Relaxed surfaces of La7Se10 (I-4)

Miller indices refer to the conventional cell with roughly a = 20.4 Å, c = 9.1 Å. A slab's termination, or an adsorbate's site, needn't be the most stable one. Unless it was free, the lattice is the bulk crystal's, which may come from another functional.

A (110) slab with H added as an adsorbate (1 H, 28 La and 40 Se atoms), relaxed in RPBE with the first 53 atoms held:
69
Lattice="9.1682 0 0 4.5841 14.6148 0 0 0 29.7339" pbc="T T F"
Se 8.538 4.24 6.652
Se 6.223 13.108 7.405
La 5.792 3.683 7.505
Se 2.879 4.682 7.534
Se 9.755 8.481 7.622
Se 7.405 1.08 7.728
La 3.343 7.551 7.776
La 7.213 10.288 7.901
La 1.074 2.101 7.976
Se 6.277 7.343 7.982
Se 9.709 11.913 8.074
La 12.591 12.924 8.435
Se 4.02 1.681 8.968
La 8.947 5.954 9.004
Se 4.118 10.114 9.42
La 8.04 13.555 10.044
Se 6.308 4.551 10.259
La 10.361 9.822 10.397
Se 9.622 3.315 10.637
Se 2.677 6.945 10.555
La 6.854 1.521 10.707
Se 5.107 14.328 10.651
Se 7.362 10.582 10.839
Se 11.002 13.115 11.047
La 3.389 4.055 11.112
La 5.59 7.736 11.13
Se 8.538 7.443 11.737
La 4.6 11.662 12.179
Se 4.145 1.338 12.448
La 8.21 4.837 13.248
La 1.195 1.013 13.302
Se 11.061 10.516 13.346
Se 5.235 5.458 13.442
Se 7.442 12.786 13.54
Se 7.442 1.829 13.694
Se 5.235 9.157 13.792
Se 1.893 4.099 13.888
La 10.363 13.601 13.932
La 8.21 9.778 13.986
Se 13.313 13.277 14.785
La 4.6 2.952 15.055
Se 8.538 7.172 15.497
La 5.59 6.879 16.104
La 3.389 10.56 16.122
Se 1.834 1.5 16.186
Se 7.362 4.032 16.395
La 6.854 13.094 16.527
Se 5.107 0.287 16.583
Se 9.622 11.3 16.596
Se 2.677 7.67 16.679
La 10.361 4.792 16.837
Se 6.308 10.064 16.975
La 8.04 1.06 17.189
Se 4.108 4.459 17.678
La 9.072 8.636 18.237
Se 13.187 12.907 18.275
La 3.365 1.687 18.839
Se 6.351 7.369 19.086
Se 9.665 2.703 19.152
La 10.262 12.466 19.288
La 6.975 4.389 19.453
Se 7.417 13.494 19.479
Se 9.786 6.096 19.59
La 3.496 6.825 19.593
Se 12.09 9.822 19.698
La 5.78 10.854 19.726
Se 6.19 1.466 19.791
H 4.949 5.12 20.553
Se 8.552 10.349 20.582

A (110) slab with N added as an adsorbate (28 La, 1 N and 40 Se atoms), relaxed in RPBE with the first 53 atoms held:
69
Lattice="9.1682 0 0 4.5841 14.6148 0 0 0 29.7339" pbc="T T F"
Se 8.538 4.24 6.652
Se 6.223 13.108 7.405
La 5.792 3.683 7.505
Se 2.879 4.682 7.534
Se 9.755 8.481 7.622
Se 7.405 1.08 7.728
La 3.343 7.551 7.776
La 7.213 10.288 7.901
La 1.074 2.101 7.976
Se 6.277 7.343 7.982
Se 9.709 11.913 8.074
La 12.591 12.924 8.435
Se 4.02 1.681 8.968
La 8.947 5.954 9.004
Se 4.118 10.114 9.42
La 8.04 13.555 10.044
Se 6.308 4.551 10.259
La 10.361 9.822 10.397
Se 9.622 3.315 10.637
Se 2.677 6.945 10.555
La 6.854 1.521 10.707
Se 5.107 14.328 10.651
Se 7.362 10.582 10.839
Se 11.002 13.115 11.047
La 3.389 4.055 11.112
La 5.59 7.736 11.13
Se 8.538 7.443 11.737
La 4.6 11.662 12.179
Se 4.145 1.338 12.448
La 8.21 4.837 13.248
La 1.195 1.013 13.302
Se 11.061 10.516 13.346
Se 5.235 5.458 13.442
Se 7.442 12.786 13.54
Se 7.442 1.829 13.694
Se 5.235 9.157 13.792
Se 1.893 4.099 13.888
La 10.363 13.601 13.932
La 8.21 9.778 13.986
Se 13.313 13.277 14.785
La 4.6 2.952 15.055
Se 8.538 7.172 15.497
La 5.59 6.879 16.104
La 3.389 10.56 16.122
Se 1.834 1.5 16.186
Se 7.362 4.032 16.395
La 6.854 13.094 16.527
Se 5.107 0.287 16.583
Se 9.622 11.3 16.596
Se 2.677 7.67 16.679
La 10.361 4.792 16.837
Se 6.308 10.064 16.975
La 8.04 1.06 17.189
Se 4.056 4.496 17.387
Se 4.078 12.922 18.153
La 9.262 8.627 18.389
Se 9.71 2.686 19.102
Se 6.378 7.225 19.102
La 10.249 12.597 19.274
Se 7.423 13.585 19.401
La 3.657 2.332 19.52
Se 12.071 9.953 19.509
Se 9.878 6.051 19.63
La 6.942 4.234 19.68
La 5.769 10.948 19.726
Se 6.39 1.142 19.836
La 3.701 6.269 19.825
N 4.677 4.247 20.294
Se 8.53 10.398 20.6

A (110) slab with N added as an adsorbate (28 La, 1 N and 40 Se atoms), relaxed in RPBE with the first 53 atoms held:
69
Lattice="9.1682 0 0 4.5841 14.6148 0 0 0 29.7339" pbc="T T F"
Se 8.538 4.24 6.652
Se 6.223 13.108 7.405
La 5.792 3.683 7.505
Se 2.879 4.682 7.534
Se 9.755 8.481 7.622
Se 7.405 1.08 7.728
La 3.343 7.551 7.776
La 7.213 10.288 7.901
La 1.074 2.101 7.976
Se 6.277 7.343 7.982
Se 9.709 11.913 8.074
La 12.591 12.924 8.435
Se 4.02 1.681 8.968
La 8.947 5.954 9.004
Se 4.118 10.114 9.42
La 8.04 13.555 10.044
Se 6.308 4.551 10.259
La 10.361 9.822 10.397
Se 9.622 3.315 10.637
Se 2.677 6.945 10.555
La 6.854 1.521 10.707
Se 5.107 14.328 10.651
Se 7.362 10.582 10.839
Se 11.002 13.115 11.047
La 3.389 4.055 11.112
La 5.59 7.736 11.13
Se 8.538 7.443 11.737
La 4.6 11.662 12.179
Se 4.145 1.338 12.448
La 8.21 4.837 13.248
La 1.195 1.013 13.302
Se 11.061 10.516 13.346
Se 5.235 5.458 13.442
Se 7.442 12.786 13.54
Se 7.442 1.829 13.694
Se 5.235 9.157 13.792
Se 1.893 4.099 13.888
La 10.363 13.601 13.932
La 8.21 9.778 13.986
Se 13.313 13.277 14.785
La 4.6 2.952 15.055
Se 8.538 7.172 15.497
La 5.59 6.879 16.104
La 3.389 10.56 16.122
Se 1.834 1.5 16.186
Se 7.362 4.032 16.395
La 6.854 13.094 16.527
Se 5.107 0.287 16.583
Se 9.622 11.3 16.596
Se 2.677 7.67 16.679
La 10.361 4.792 16.837
Se 6.308 10.064 16.975
La 8.04 1.06 17.189
Se 4.084 4.461 17.705
Se 13.153 12.905 18.31
La 8.996 8.379 18.384
La 3.528 1.673 18.808
N 9.809 6.107 18.796
Se 9.873 2.701 19.179
Se 6.16 7.218 19.237
La 10.216 12.298 19.3
La 7.574 4.495 19.419
La 3.133 6.833 19.444
Se 7.441 13.485 19.474
Se 12.016 9.788 19.68
La 5.755 10.829 19.723
Se 6.332 1.752 19.791
Se 8.466 10.298 20.639
Se 9.642 6.367 20.709

A (110) slab (28 La and 40 Se atoms), relaxed in RPBE with the first 53 atoms held:
68
Lattice="9.1682 0 0 4.5841 14.6148 0 0 0 29.7339" pbc="T T F"
Se 8.538 4.24 6.652
Se 6.223 13.108 7.405
La 5.792 3.683 7.505
Se 2.879 4.682 7.534
Se 9.755 8.481 7.622
Se 7.405 1.08 7.728
La 3.343 7.551 7.776
La 7.213 10.288 7.901
La 1.074 2.101 7.976
Se 6.277 7.343 7.982
Se 9.709 11.913 8.074
La 12.591 12.924 8.435
Se 4.02 1.681 8.968
La 8.947 5.954 9.004
Se 4.118 10.114 9.42
La 8.04 13.555 10.044
Se 6.308 4.551 10.259
La 10.361 9.822 10.397
Se 9.622 3.315 10.637
Se 2.677 6.945 10.555
La 6.854 1.521 10.707
Se 5.107 14.328 10.651
Se 7.362 10.582 10.839
Se 11.002 13.115 11.047
La 3.389 4.055 11.112
La 5.59 7.736 11.13
Se 8.538 7.443 11.737
La 4.6 11.662 12.179
Se 4.145 1.338 12.448
La 8.21 4.837 13.248
La 1.195 1.013 13.302
Se 11.061 10.516 13.346
Se 5.235 5.458 13.442
Se 7.442 12.786 13.54
Se 7.442 1.829 13.694
Se 5.235 9.157 13.792
Se 1.893 4.099 13.888
La 10.363 13.601 13.932
La 8.21 9.778 13.986
Se 13.313 13.277 14.785
La 4.6 2.952 15.055
Se 8.538 7.172 15.497
La 5.59 6.879 16.104
La 3.389 10.56 16.122
Se 1.834 1.5 16.186
Se 7.362 4.032 16.395
La 6.854 13.094 16.527
Se 5.107 0.287 16.583
Se 9.622 11.3 16.596
Se 2.677 7.67 16.679
La 10.361 4.792 16.837
Se 6.308 10.064 16.975
La 8.04 1.06 17.189
Se 4.117 4.501 17.818
La 8.95 8.664 18.231
Se 13.19 12.937 18.27
La 3.424 1.69 18.796
Se 9.708 2.701 19.161
La 7.217 4.328 19.335
Se 6.277 7.273 19.252
La 10.246 12.509 19.261
La 3.343 7.061 19.458
Se 7.408 13.536 19.506
Se 9.755 6.136 19.612
Se 12.046 9.93 19.693
La 5.796 10.931 19.73
Se 6.221 1.512 19.834
Se 8.539 10.373 20.585
